Relaxed structures from a DFT study of an N dangling bond (backed by two Si) near the interface of Si3N4 on the polar faces of GaN

They can include metastable forms and reference structures, such as a clean host or a free molecule. Learned potentials proposed many of the starting structures, and made any amorphous part.

A reaction's end (Ga75H22N146Si50, net moment 1 μB), relaxed in r2SCAN:
293
Lattice="11.4786 0 0 -0.4415 11.4701 0 -0.2932 -0.2245 23.9293" pbc="T T T"
H 7.246 10.303 0.024
N 10.161 1.233 0.447
N 0.033 6.63 0.547
N 9.184 4.405 0.69
N 1.686 0.433 0.842
N 6.994 1.967 0.799
N 3.84 2.715 0.842
N 0.763 3.567 0.841
N 6.131 4.981 0.768
N 2.168 8.858 0.832
N 10.539 9.637 0.784
N 4.303 11.092 0.785
N 3.058 5.778 0.866
N 8.304 7.356 0.928
N 5.265 8.08 0.895
N 7.418 10.405 1.013
Ga 8.738 2.5 1.254
Ga 10.135 7.841 1.349
Ga 9.233 10.974 1.318
Ga 6.53 0.275 1.449
Ga 0.404 1.68 1.361
Ga 5.692 3.172 1.411
Ga 10.951 4.876 1.422
Ga 4.753 6.263 1.416
Ga 1.785 7.03 1.366
Ga 0.842 10.184 1.386
Ga 3.373 0.902 1.457
Ga 2.584 4.087 1.466
Ga 7.846 5.561 1.462
Ga 3.918 9.339 1.493
Ga 6.999 8.616 1.56
N 0.357 1.743 3.338
N 8.797 2.506 3.271
N 10.968 4.834 3.342
N 10.107 7.848 3.311
N 9.221 10.939 3.298
N 6.534 0.198 3.402
N 3.474 0.949 3.407
N 5.655 3.262 3.371
N 2.571 4.004 3.409
N 7.876 5.551 3.382
N 4.816 6.318 3.385
N 1.694 7.091 3.352
N 3.91 9.365 3.412
N 0.816 10.125 3.361
N 7.003 8.614 3.463
Ga 1.682 0.452 3.989
Ga 10.092 1.238 3.993
Ga 7.013 1.998 3.961
Ga 3.902 2.736 4.029
Ga 0.804 3.511 3.999
Ga 9.212 4.269 3.983
Ga 6.103 5.031 4.021
Ga 3.025 5.809 3.984
Ga -0.051 6.604 4.017
Ga 8.352 7.337 4.017
Ga 2.122 8.864 4.021
Ga 10.532 9.648 3.976
Ga 7.457 10.429 4.007
Ga 5.23 8.085 4.058
Ga 4.345 11.159 4.056
N 7.009 1.989 5.932
N 9.216 4.276 5.934
N 3.023 5.807 5.948
N 10.53 9.649 5.936
N 1.688 0.459 5.961
N 10.094 1.225 5.957
N 3.903 2.745 5.979
N 0.81 3.512 5.955
N 6.116 5.034 5.963
N -0.065 6.585 5.963
N 8.345 7.346 5.958
N 5.228 8.097 5.992
N 2.131 8.878 5.97
N 7.455 10.416 5.959
N 4.344 11.161 6
Ga 6.561 0.21 6.599
Ga 3.447 0.967 6.622
Ga 0.381 1.733 6.625
Ga 8.764 2.494 6.587
Ga 5.675 3.245 6.593
Ga 2.578 4.026 6.6
Ga 10.981 4.79 6.591
Ga 7.885 5.555 6.564
Ga 4.785 6.301 6.6
Ga 1.714 7.088 6.594
Ga 10.104 7.88 6.601
Ga 7.005 8.627 6.576
Ga 3.896 9.372 6.612
Ga 0.81 10.153 6.622
Ga 9.217 10.913 6.61
N 8.761 2.499 8.539
N 5.669 3.239 8.544
N 10.994 4.793 8.543
N 7.882 5.568 8.501
N 4.79 6.291 8.547
N 1.72 7.091 8.535
N 6.998 8.629 8.52
N 6.549 0.196 8.56
N 3.447 0.969 8.577
N 0.391 1.729 8.598
N 2.579 4.021 8.559
N 10.111 7.907 8.55
N 3.894 9.358 8.552
N 0.819 10.151 8.594
N 9.217 10.911 8.57
Ga 9.207 4.303 9.128
Ga -0.052 6.604 9.137
Ga 8.336 7.357 9.12
Ga 5.236 8.084 9.141
Ga 10.088 1.229 9.196
Ga 6.995 1.98 9.189
Ga 3.899 2.753 9.217
Ga 0.836 3.516 9.241
Ga 6.13 5.019 9.157
Ga 3.015 5.803 9.2
Ga 2.136 8.861 9.224
Ga 7.446 10.399 9.187
Ga 4.32 11.143 9.175
Ga 1.709 0.445 9.286
Ga 10.548 9.682 9.285
N 8.348 7.38 11.035
N 10.066 1.245 11.137
N 9.201 4.342 11.052
N 6.143 4.987 11.107
N 3.008 5.804 11.145
N -0.056 6.639 11.056
N 5.248 8.048 11.078
N 4.279 11.095 11.111
N 6.995 1.961 11.157
N 3.899 2.759 11.172
N 0.831 3.529 11.238
N 2.148 8.835 11.181
N 7.433 10.395 11.155
N 1.722 0.431 11.271
N 10.557 9.745 11.318
Ga 10.966 4.871 11.647
Ga 6.479 0.154 11.712
Ga 8.775 2.566 11.698
Ga 7.873 5.626 11.712
Ga 4.799 6.253 11.707
Ga 10.095 7.9 11.733
Ga 7.001 8.588 11.704
Ga 5.671 3.22 11.777
Ga 1.678 7.053 11.817
Ga 3.935 9.284 11.752
Ga 3.496 0.967 11.861
Ga 0.353 1.714 11.854
Ga 2.606 4.054 11.924
Ga 9.129 11.001 11.868
Ga 0.932 10.105 12.013
H 3.796 1.127 13.447
H 0.207 1.522 13.391
N 6.099 -0.028 13.541
N 8.944 2.951 13.552
N 10.802 5.202 13.576
N 8.085 5.777 13.627
N 5.016 6.098 13.603
N 10 7.82 13.631
N 6.985 8.281 13.594
N 1.405 7.125 13.74
N 4.06 8.678 13.745
N 2.954 4.272 13.798
N 9.025 -0.013 13.931
N 5.578 3.129 13.861
H -0.01 4.534 13.997
N 1.568 9.812 13.961
H 6.551 3.371 14.089
Si 9.159 4.576 14.067
Si 8.403 7.419 14.149
H 4.267 9.615 14.125
Si 5.497 7.607 14.197
Si -0.214 6.836 14.265
H 0.449 2.653 14.45
Si 4.56 4.643 14.356
Si 2.386 8.333 14.483
H 9.323 10.96 14.48
Si 5.58 1.309 14.559
Si 6.957 11.161 14.613
Si 8.829 1.707 14.707
N 0.554 3.395 15.147
N 7.246 1.36 15.262
Si 2.176 3.9 15.264
Si 0.89 10.591 15.254
N 1.513 0.798 15.506
N 9.237 4.354 15.733
N 10.664 10.635 15.679
N 3.36 2.726 15.845
N 4.646 0.439 15.896
N 10.093 1.835 15.906
N 5.694 7.64 15.908
N 8.47 7.852 15.858
N 6.589 10.164 15.928
N -0.384 6.786 16.016
N 4.709 4.818 16.09
Si 10.622 3.456 16.172
N 2.804 8.036 16.172
Si -0.111 0.797 16.283
Si 3.013 1.165 16.281
H 9.073 5.137 16.351
N 1.954 5.25 16.395
Si 7.039 8.579 16.445
Si 9.806 7.578 16.901
Si 4.375 7.919 16.904
N 1.285 10.02 16.897
Si 5.269 10.854 16.917
Si 4.523 3.326 16.981
H 6.38 2.019 17.067
H 7.924 3.188 17.177
Si 3.448 5.385 17.204
Si 0.504 5.747 17.155
Si -0.367 10.19 17.301
N 4.248 9.568 17.534
N 11.076 4.2 17.618
Si 2.51 9.161 17.605
N 5.652 2.317 17.722
H 6.817 6.022 17.848
N 2.585 1.342 17.93
N 10.302 8.907 17.945
N -0.151 0.307 18.005
N 9.4 6.425 18.091
N 4.065 6.688 18.104
N 6.853 0.109 18.174
N 3.488 3.993 18.2
N 7.087 8.758 18.157
H 2.032 0.604 18.34
H 8.805 2.138 18.563
N 0.609 6.742 18.59
Si 7.932 5.982 18.807
Si 2.667 2.72 18.94
Si 7.373 10.352 18.884
N 9.648 2.196 19.137
Si 10.073 3.875 19.065
Si 5.914 1.258 19.157
N 2.109 8.843 19.34
Si 10.363 0.676 19.428
N 8.374 4.43 19.373
Si 10.571 6.503 19.375
N 8.98 10.662 19.511
Si 10.111 9.287 19.649
Si 6.503 8.119 19.724
Si 4.28 6.269 19.829
Si 1.608 7.261 19.946
N 4.977 -0.075 19.959
N 1.296 3.019 19.971
N 3.808 2.294 20.128
N 10.94 4.972 20.081
N 5.431 4.894 20.17
N 2.569 5.853 20.278
N 7.499 6.858 20.255
N 9.902 7.761 20.322
N 4.895 7.916 20.276
N 6.64 9.748 20.322
N 6.399 2.466 20.366
Si 7.121 4.025 20.448
N 2.142 0.312 20.515
Si 1.132 4.646 20.62
N -0.027 9.881 20.602
Si 1.719 10.056 20.589
Si 3.775 0.734 20.801
Si 4.895 3.361 20.756
Si 4.781 9.728 20.81
N 10.989 0.928 21.143
Si 1.13 1.591 21.061
H -0.387 10.693 21.12
Si 8.697 7.367 21.476
H 0.167 8.227 21.526
N 0.708 7.362 21.567
N 3.138 9.868 21.684
Si 7.262 10.089 21.921
N 8.363 0.28 22.153
N 7.363 4.292 22.185
N 0.778 4.825 22.329
N 8.21 8.742 22.325
N 4.518 3.631 22.416
N 9.549 6.021 22.368
N 5.531 10.139 22.411
H 7.563 0.819 22.507
N 4.079 0.934 22.478
Si 9.803 1.255 22.504
N 1.676 2.295 22.544
N 10.122 3.03 22.524
H 5.497 6.115 22.567
Si -0.16 6.233 22.653
Si 8.97 4.392 22.843
Si 5.786 4.718 22.948
Si 3.429 2.401 23.05
Si 0.382 3.348 23.048
Si 4.052 10.822 22.964
H 1.933 8.632 23.739
H 10.174 9.396 23.692
H 7.957 7.286 23.847
H 5.01 7.91 23.804

A reaction's end (Ga75H22N146Si50, net moment 1 μB), relaxed in r2SCAN:
293
Lattice="11.4786 0 0 -0.4415 11.4701 0 -0.2932 -0.2245 23.9293" pbc="T T T"
H 7.246 10.31 0.024
N 10.158 1.237 0.455
N 0.033 6.635 0.548
N 9.185 4.41 0.693
N 1.684 0.437 0.841
N 6.993 1.971 0.799
N 3.842 2.719 0.841
N 0.765 3.571 0.847
N 6.132 4.984 0.763
N 2.166 8.861 0.83
N 10.537 9.641 0.784
N 4.302 11.095 0.782
N 3.058 5.781 0.865
N 8.303 7.36 0.927
N 5.264 8.083 0.891
N 7.416 10.409 1.013
Ga 8.736 2.506 1.259
Ga 10.134 7.845 1.348
Ga 9.23 10.976 1.321
Ga 6.528 0.279 1.448
Ga 0.404 1.684 1.365
Ga 5.693 3.176 1.411
Ga 10.952 4.881 1.424
Ga 4.753 6.266 1.412
Ga 1.784 7.034 1.366
Ga 0.84 10.187 1.385
Ga 3.372 0.906 1.454
Ga 2.586 4.09 1.467
Ga 7.844 5.566 1.46
Ga 3.916 9.342 1.491
Ga 6.997 8.619 1.557
N 0.355 1.745 3.34
N 8.795 2.509 3.273
N 10.967 4.837 3.343
N 10.105 7.851 3.31
N 9.219 10.942 3.299
N 6.531 0.201 3.401
N 3.472 0.952 3.404
N 5.653 3.265 3.37
N 2.57 4.006 3.409
N 7.874 5.554 3.38
N 4.814 6.321 3.382
N 1.692 7.094 3.351
N 3.908 9.368 3.409
N 0.813 10.127 3.359
N 7.001 8.617 3.461
Ga 1.68 0.454 3.988
Ga 10.09 1.241 3.993
Ga 7.011 2 3.96
Ga 3.9 2.738 4.028
Ga 0.803 3.514 3.999
Ga 9.209 4.272 3.983
Ga 6.101 5.034 4.02
Ga 3.024 5.811 3.982
Ga -0.053 6.607 4.016
Ga 8.35 7.34 4.015
Ga 2.12 8.866 4.02
Ga 10.53 9.651 3.975
Ga 7.454 10.431 4.005
Ga 5.228 8.087 4.055
Ga 4.342 11.161 4.054
N 7.005 1.991 5.93
N 9.213 4.278 5.933
N 3.02 5.809 5.946
N 10.527 9.651 5.934
N 1.685 0.46 5.96
N 10.091 1.227 5.956
N 3.9 2.746 5.977
N 0.807 3.514 5.953
N 6.113 5.036 5.96
N -0.068 6.587 5.962
N 8.342 7.348 5.955
N 5.224 8.099 5.989
N 2.128 8.879 5.968
N 7.452 10.417 5.957
N 4.34 11.163 5.997
Ga 6.557 0.212 6.597
Ga 3.444 0.969 6.62
Ga 0.378 1.735 6.623
Ga 8.761 2.496 6.585
Ga 5.671 3.247 6.591
Ga 2.575 4.027 6.599
Ga 10.978 4.792 6.589
Ga 7.882 5.557 6.562
Ga 4.782 6.303 6.598
Ga 1.711 7.089 6.592
Ga 10.101 7.882 6.599
Ga 7.002 8.628 6.574
Ga 3.892 9.374 6.61
Ga 0.807 10.154 6.62
Ga 9.214 10.914 6.608
N 8.756 2.499 8.536
N 5.664 3.24 8.541
N 10.991 4.793 8.54
N 7.877 5.569 8.498
N 4.786 6.291 8.544
N 1.715 7.091 8.533
N 10.107 7.908 8.548
N 6.994 8.629 8.517
N 3.89 9.359 8.548
N 6.545 0.197 8.557
N 3.442 0.97 8.575
N 0.387 1.73 8.595
N 2.575 4.022 8.556
N 0.815 10.152 8.591
N 9.212 10.911 8.568
Ga 9.203 4.304 9.123
Ga -0.056 6.604 9.136
Ga 8.332 7.357 9.119
Ga 5.232 8.085 9.139
Ga 10.084 1.23 9.192
Ga 6.99 1.981 9.185
Ga 3.895 2.754 9.215
Ga 0.831 3.517 9.239
Ga 6.126 5.02 9.154
Ga 3.011 5.803 9.197
Ga 2.132 8.861 9.221
Ga 7.441 10.399 9.184
Ga 4.315 11.143 9.172
Ga 1.705 0.446 9.283
Ga 10.543 9.682 9.283
N 9.195 4.343 11.046
N 8.342 7.379 11.033
N 10.061 1.244 11.131
N 6.139 4.986 11.104
N 3.003 5.804 11.142
N -0.062 6.638 11.055
N 5.243 8.048 11.074
N 4.272 11.095 11.107
N 6.988 1.96 11.152
N 3.893 2.759 11.17
N 0.825 3.529 11.235
N 2.144 8.833 11.177
N 7.427 10.394 11.15
N 1.716 0.431 11.268
N 10.552 9.744 11.315
Ga 10.958 4.87 11.647
Ga 6.473 0.153 11.708
Ga 8.77 2.567 11.688
Ga 7.868 5.625 11.711
Ga 4.795 6.252 11.703
Ga 10.089 7.899 11.731
Ga 6.995 8.588 11.701
Ga 3.93 9.284 11.749
Ga 5.666 3.22 11.774
Ga 1.672 7.052 11.814
Ga 3.491 0.967 11.858
Ga 0.347 1.715 11.851
Ga 2.6 4.054 11.921
Ga 9.123 11.001 11.863
Ga 0.927 10.104 12.007
H 3.79 1.127 13.444
H 0.201 1.527 13.388
N 6.089 -0.032 13.536
N 8.936 2.951 13.538
N 10.791 5.197 13.577
N 8.078 5.774 13.626
N 5.01 6.097 13.599
N 9.994 7.817 13.629
N 6.98 8.279 13.591
N 1.398 7.121 13.737
N 4.056 8.673 13.741
N 2.945 4.272 13.796
N 9.017 -0.016 13.917
N 5.571 3.128 13.859
H -0.019 4.532 13.998
N 1.57 9.808 13.952
H 6.543 3.371 14.087
Si 9.147 4.571 14.072
Si 8.397 7.415 14.146
H 4.26 9.611 14.121
Si 5.492 7.604 14.193
Si -0.222 6.831 14.262
H 0.437 2.664 14.448
Si 4.552 4.642 14.352
Si 2.382 8.328 14.477
H 9.318 10.959 14.466
Si 5.575 1.307 14.554
Si 6.95 11.158 14.605
Si 8.823 1.706 14.688
N 7.243 1.358 15.25
N 0.545 3.4 15.151
Si 0.893 10.587 15.242
Si 2.168 3.902 15.263
N 1.515 0.795 15.493
N 9.208 4.331 15.736
N 10.663 10.632 15.651
N 3.352 2.73 15.844
N 4.64 0.44 15.892
N 10.098 1.831 15.874
N 5.687 7.639 15.906
N 8.462 7.845 15.856
N 6.583 10.161 15.92
N -0.393 6.777 16.013
N 4.701 4.821 16.085
Si 10.606 3.455 16.172
N 2.796 8.035 16.167
Si -0.11 0.796 16.251
Si 3.009 1.167 16.278
H 9.032 5.111 16.355
N 1.947 5.249 16.395
Si 7.032 8.577 16.441
Si 9.799 7.57 16.895
Si 4.368 7.921 16.9
N 1.273 10.022 16.892
Si 5.262 10.852 16.912
Si 4.517 3.331 16.977
H 6.368 2.027 17.057
Si 3.442 5.389 17.201
Si 0.495 5.742 17.154
Si -0.387 10.187 17.275
H 8.357 2.117 17.506
N 4.237 9.569 17.527
N 11.064 4.186 17.624
Si 2.5 9.162 17.597
N 5.643 2.322 17.713
H 8.091 2.778 17.709
N 2.566 1.351 17.924
H 6.827 6.014 17.851
N 10.291 8.907 17.932
N -0.185 0.307 17.972
N 9.405 6.426 18.096
N 4.061 6.692 18.101
N 6.836 0.097 18.165
N 3.487 4 18.198
N 7.085 8.757 18.153
H 2.023 0.609 18.339
N 0.616 6.753 18.58
Si 7.941 5.977 18.813
Si 2.673 2.726 18.939
Si 7.367 10.354 18.878
Si 5.914 1.262 19.147
Si 10.1 3.885 19.104
N 2.107 8.852 19.336
Si 10.375 0.654 19.42
N 9.813 2.229 19.401
N 8.393 4.427 19.376
Si 10.582 6.517 19.373
N 8.978 10.656 19.51
Si 10.108 9.287 19.637
Si 6.507 8.12 19.722
Si 4.287 6.27 19.825
Si 1.613 7.269 19.942
N 4.978 -0.08 19.956
N 1.33 3.04 19.993
N 3.831 2.287 20.107
N 10.968 5.001 20.09
N 5.439 4.895 20.164
N 2.575 5.864 20.282
N 7.505 6.86 20.255
N 9.907 7.768 20.322
N 4.899 7.917 20.273
N 6.644 9.749 20.321
N 6.407 2.461 20.363
Si 7.141 4.007 20.448
N 2.142 0.323 20.515
Si 1.156 4.664 20.633
N -0.027 9.891 20.586
Si 1.721 10.066 20.584
Si 4.906 3.362 20.747
Si 3.781 0.735 20.798
Si 4.783 9.731 20.805
Si 1.141 1.609 21.064
H -0.394 10.677 21.134
N 10.995 0.927 21.16
Si 8.7 7.37 21.475
H 0.169 8.233 21.525
N 0.713 7.371 21.568
N 3.136 9.873 21.68
Si 7.263 10.091 21.921
N 8.363 0.28 22.162
N 7.371 4.286 22.184
N 0.787 4.832 22.34
N 8.213 8.745 22.326
N 4.522 3.633 22.408
N 9.552 6.024 22.367
N 5.531 10.14 22.408
H 7.556 0.823 22.493
N 4.082 0.938 22.475
Si 9.795 1.262 22.523
N 10.13 3.035 22.536
N 1.681 2.3 22.553
H 5.508 6.117 22.56
Si -0.157 6.239 22.654
Si 8.975 4.395 22.846
Si 5.792 4.718 22.941
Si 3.435 2.406 23.05
Si 4.052 10.825 22.961
Si 0.388 3.355 23.055
H 1.931 8.634 23.737
H 10.167 9.399 23.692
H 7.956 7.29 23.845
H 5.01 7.914 23.801

A reaction's end (Ga75H22N146Si50, net moment 1 μB), relaxed in r2SCAN:
293
Lattice="11.4786 0 0 -0.4415 11.4701 0 -0.2932 -0.2245 23.9293" pbc="T T T"
H 7.246 10.31 0.024
N 10.158 1.237 0.455
N 0.033 6.635 0.548
N 9.185 4.41 0.693
N 1.684 0.436 0.842
N 6.994 1.97 0.8
N 3.843 2.718 0.842
N 0.765 3.57 0.848
N 6.132 4.983 0.764
N 2.167 8.861 0.83
N 10.537 9.64 0.785
N 4.302 11.095 0.782
N 3.058 5.78 0.866
N 8.304 7.36 0.927
N 5.264 8.082 0.892
N 7.416 10.408 1.014
Ga 8.736 2.505 1.26
Ga 10.134 7.844 1.349
Ga 9.23 10.976 1.322
Ga 6.528 0.278 1.448
Ga 0.404 1.684 1.365
Ga 5.693 3.176 1.411
Ga 10.952 4.88 1.425
Ga 4.753 6.265 1.412
Ga 1.785 7.033 1.367
Ga 0.841 10.186 1.386
Ga 3.372 0.905 1.455
Ga 2.586 4.09 1.468
Ga 7.845 5.565 1.461
Ga 3.916 9.341 1.491
Ga 6.997 8.618 1.558
N 0.355 1.744 3.34
N 8.795 2.509 3.274
N 10.967 4.836 3.344
N 10.105 7.85 3.311
N 9.219 10.941 3.3
N 6.532 0.2 3.401
N 3.473 0.951 3.405
N 5.654 3.264 3.37
N 2.571 4.006 3.409
N 7.874 5.553 3.381
N 4.815 6.32 3.383
N 1.692 7.093 3.352
N 3.908 9.367 3.41
N 0.814 10.126 3.36
N 7.001 8.616 3.462
Ga 1.681 0.453 3.988
Ga 10.091 1.24 3.994
Ga 7.011 1.999 3.961
Ga 3.9 2.737 4.029
Ga 0.803 3.513 3.999
Ga 9.21 4.272 3.984
Ga 6.101 5.034 4.02
Ga 3.024 5.811 3.983
Ga -0.052 6.606 4.017
Ga 8.35 7.339 4.016
Ga 2.121 8.865 4.02
Ga 10.53 9.65 3.976
Ga 7.454 10.431 4.006
Ga 5.228 8.086 4.056
Ga 4.342 11.161 4.055
N 7.006 1.99 5.931
N 9.213 4.278 5.934
N 3.02 5.808 5.947
N 10.527 9.65 5.935
N 1.686 0.459 5.96
N 10.092 1.226 5.956
N 3.9 2.745 5.978
N 0.808 3.513 5.954
N 6.113 5.035 5.961
N -0.068 6.586 5.962
N 8.342 7.347 5.956
N 5.225 8.098 5.989
N 2.128 8.879 5.969
N 7.452 10.417 5.957
N 4.341 11.162 5.998
Ga 6.558 0.211 6.597
Ga 3.444 0.968 6.621
Ga 0.379 1.734 6.623
Ga 8.761 2.495 6.586
Ga 5.672 3.246 6.591
Ga 2.575 4.027 6.599
Ga 10.979 4.792 6.59
Ga 7.882 5.556 6.563
Ga 4.782 6.303 6.599
Ga 1.711 7.088 6.593
Ga 10.101 7.881 6.6
Ga 7.002 8.627 6.575
Ga 3.893 9.373 6.61
Ga 0.807 10.154 6.621
Ga 9.214 10.914 6.609
N 8.757 2.499 8.537
N 5.665 3.239 8.542
N 10.991 4.793 8.541
N 7.878 5.568 8.499
N 4.786 6.291 8.545
N 1.716 7.091 8.534
N 10.107 7.907 8.549
N 6.994 8.629 8.518
N 3.89 9.358 8.549
N 6.545 0.196 8.558
N 3.443 0.969 8.575
N 0.388 1.729 8.596
N 2.575 4.021 8.557
N 0.815 10.151 8.592
N 9.213 10.911 8.568
Ga 9.203 4.303 9.124
Ga -0.056 6.604 9.136
Ga 8.333 7.357 9.12
Ga 5.232 8.084 9.139
Ga 10.085 1.229 9.193
Ga 6.99 1.98 9.186
Ga 3.895 2.753 9.215
Ga 0.832 3.516 9.24
Ga 6.126 5.019 9.155
Ga 3.011 5.803 9.198
Ga 2.132 8.861 9.222
Ga 7.442 10.398 9.184
Ga 4.316 11.143 9.172
Ga 1.705 0.445 9.284
Ga 10.544 9.682 9.283
N 9.196 4.342 11.046
N 8.343 7.379 11.034
N 10.062 1.243 11.132
N 6.139 4.985 11.105
N 3.003 5.803 11.143
N -0.062 6.637 11.055
N 5.244 8.047 11.075
N 4.273 11.094 11.107
N 6.989 1.959 11.153
N 3.893 2.759 11.17
N 0.826 3.528 11.236
N 2.144 8.833 11.178
N 7.428 10.393 11.151
N 1.718 0.431 11.27
N 10.553 9.744 11.316
Ga 10.958 4.869 11.647
Ga 6.474 0.152 11.708
Ga 8.77 2.566 11.689
Ga 7.868 5.624 11.711
Ga 4.795 6.252 11.704
Ga 10.09 7.899 11.732
Ga 6.996 8.587 11.702
Ga 3.93 9.283 11.75
Ga 5.666 3.219 11.774
Ga 1.672 7.051 11.815
Ga 3.492 0.967 11.858
Ga 0.347 1.714 11.852
Ga 2.6 4.054 11.922
Ga 9.123 11 11.864
Ga 0.928 10.104 12.007
H 3.796 1.129 13.445
H 0.203 1.527 13.389
N 6.088 -0.035 13.536
N 8.935 2.951 13.539
N 10.791 5.197 13.577
N 8.078 5.774 13.627
N 5.011 6.095 13.6
N 9.994 7.817 13.63
N 6.98 8.279 13.592
N 1.398 7.12 13.737
N 4.056 8.672 13.741
N 2.945 4.272 13.796
N 9.017 -0.017 13.918
N 5.57 3.127 13.859
H -0.019 4.531 13.998
N 1.571 9.808 13.952
H 6.541 3.367 14.088
Si 9.147 4.571 14.072
Si 8.397 7.415 14.147
H 4.26 9.61 14.121
Si 5.493 7.604 14.194
Si -0.221 6.83 14.263
H 0.437 2.662 14.449
Si 4.552 4.641 14.352
Si 2.382 8.327 14.478
H 9.317 10.958 14.466
Si 5.571 1.305 14.553
Si 6.949 11.157 14.605
Si 8.822 1.705 14.688
N 7.24 1.357 15.249
N 0.545 3.399 15.151
Si 0.892 10.587 15.242
Si 2.167 3.901 15.263
N 1.514 0.795 15.493
N 9.208 4.331 15.737
N 10.663 10.631 15.651
N 3.351 2.729 15.844
N 4.638 0.438 15.892
N 10.096 1.83 15.874
N 5.687 7.638 15.906
N 8.462 7.845 15.856
N 6.582 10.161 15.92
N -0.393 6.776 16.013
N 4.701 4.82 16.085
Si 10.606 3.454 16.172
N 2.796 8.034 16.168
Si -0.112 0.795 16.251
Si 3.007 1.166 16.278
H 9.033 5.112 16.355
N 1.947 5.248 16.396
Si 7.033 8.577 16.442
Si 9.799 7.569 16.896
Si 4.368 7.92 16.9
N 1.273 10.022 16.892
Si 5.261 10.851 16.912
Si 4.516 3.33 16.977
H 6.368 2.025 17.057
Si 3.442 5.388 17.202
Si 0.495 5.741 17.155
Si -0.387 10.186 17.275
H 8.352 2.122 17.513
N 4.237 9.568 17.527
N 11.064 4.186 17.624
Si 2.5 9.162 17.597
N 5.642 2.32 17.713
H 8.086 2.792 17.686
N 2.565 1.35 17.925
H 6.827 6.013 17.852
N 10.292 8.906 17.933
N -0.185 0.306 17.972
N 9.405 6.425 18.096
N 4.061 6.691 18.102
N 6.836 0.097 18.165
N 3.488 3.999 18.199
N 7.084 8.757 18.154
H 2.02 0.61 18.339
N 0.616 6.752 18.58
Si 7.941 5.977 18.814
Si 2.674 2.725 18.94
Si 7.367 10.353 18.878
Si 5.914 1.261 19.147
Si 10.1 3.885 19.104
N 2.107 8.851 19.336
Si 10.375 0.653 19.419
N 9.814 2.228 19.399
N 8.393 4.426 19.377
Si 10.582 6.517 19.373
N 8.978 10.655 19.51
Si 10.108 9.287 19.638
Si 6.507 8.12 19.722
Si 4.287 6.269 19.826
Si 1.613 7.269 19.942
N 4.978 -0.081 19.957
N 1.33 3.04 19.994
N 3.831 2.286 20.108
N 10.968 5 20.09
N 5.439 4.894 20.164
N 2.576 5.863 20.282
N 7.505 6.86 20.256
N 9.907 7.767 20.322
N 4.899 7.917 20.274
N 6.644 9.749 20.321
N 6.407 2.46 20.363
Si 7.142 4.006 20.448
N 2.142 0.322 20.516
Si 1.156 4.663 20.633
N -0.027 9.89 20.587
Si 1.721 10.065 20.584
Si 4.906 3.361 20.748
Si 3.782 0.734 20.798
Si 4.783 9.73 20.806
Si 1.141 1.609 21.064
H -0.394 10.676 21.134
N 10.994 0.927 21.16
Si 8.701 7.369 21.476
H 0.169 8.232 21.525
N 0.713 7.37 21.568
N 3.136 9.873 21.681
Si 7.263 10.09 21.922
N 8.363 0.28 22.162
N 7.371 4.285 22.184
N 0.788 4.832 22.34
N 8.213 8.745 22.326
N 4.522 3.632 22.408
N 9.552 6.024 22.368
N 5.531 10.139 22.409
H 7.556 0.823 22.493
N 4.082 0.937 22.475
Si 9.795 1.261 22.523
N 10.13 3.034 22.536
N 1.681 2.299 22.553
H 5.508 6.116 22.561
Si -0.157 6.238 22.654
Si 8.975 4.395 22.846
Si 5.792 4.717 22.942
Si 3.435 2.405 23.05
Si 4.052 10.824 22.961
Si 0.388 3.354 23.056
H 1.931 8.633 23.738
H 10.167 9.398 23.693
H 7.956 7.289 23.846
H 5.01 7.914 23.802
